Relaxed structures from a DFT study of the aqueous cleavage of the Si-N bond of Si(NH2)2(OH)-NHSiH3 (a cluster model of silicon nitride) by OH⁻; no further explicit waters

They can include metastable forms and fragments. Learned potentials proposed many of the starting structures.

The reactants' complex (10 H, 3 N, 2 O and 2 Si atoms, charge -1, singlet), relaxed in B3LYP-D4 in a continuum of water:
17
pbc="F F F"
N -0.452 1.734 -1.777
Si -0.432 0.547 -0.502
N -2.066 -0.047 -0.528
O 0.16 1.203 0.83
N 0.535 -0.875 -0.841
Si 1.963 -1.346 -0.012
O -0.413 0.105 3.095
H 0.368 2.332 -1.867
H -0.752 1.439 -2.705
H -2.825 0.627 -0.44
H -2.281 -0.875 0.025
H -1.15 0.619 3.453
H 0.271 -1.45 -1.64
H 1.736 -1.68 1.421
H 2.508 -2.564 -0.673
H 3.034 -0.31 -0.03
H -0.202 0.541 2.191

The products' complex (10 H, 3 N, 2 O and 2 Si atoms, charge -1, singlet), relaxed in B3LYP-D4 in a continuum of water:
17
pbc="F F F"
N -2.265 -0.804 -1.484
Si -1.485 -0.392 0.015
N -2.634 -0.923 1.208
O -0.123 -1.394 -0.045
N 1.768 0.615 0.792
Si 2.875 1.102 -0.437
O -1.035 1.108 0.306
H -3.174 -0.385 -1.672
H -1.701 -0.771 -2.332
H -2.489 -0.62 2.17
H -2.934 -1.896 1.2
H 0.679 -0.921 0.273
H 2.09 0.621 1.76
H 3.284 2.537 -0.405
H 4.116 0.293 -0.324
H 2.232 0.853 -1.751
H 0.796 0.977 0.726

An intermediate (10 H, 3 N, 2 O and 2 Si atoms, charge -1, singlet), relaxed in B3LYP-D4 in a continuum of water:
17
pbc="F F F"
N -0.941 -1.84 -0.275
Si -0.354 -0.198 -0.525
N 0.151 0.349 -2.123
O 1.328 -0.808 -0.186
N -0.211 0.918 0.844
Si 1.04 0.921 2.006
O -2.032 0.418 -0.791
H -0.326 -2.522 0.161
H -1.899 -1.972 0.039
H -0.547 0.63 -2.807
H 0.943 -0.092 -2.584
H 2.009 -0.216 -0.53
H -1.011 1.516 1.038
H 1.227 -0.353 2.76
H 0.689 1.952 3.032
H 2.386 1.306 1.491
H -2.452 -0.008 -1.55
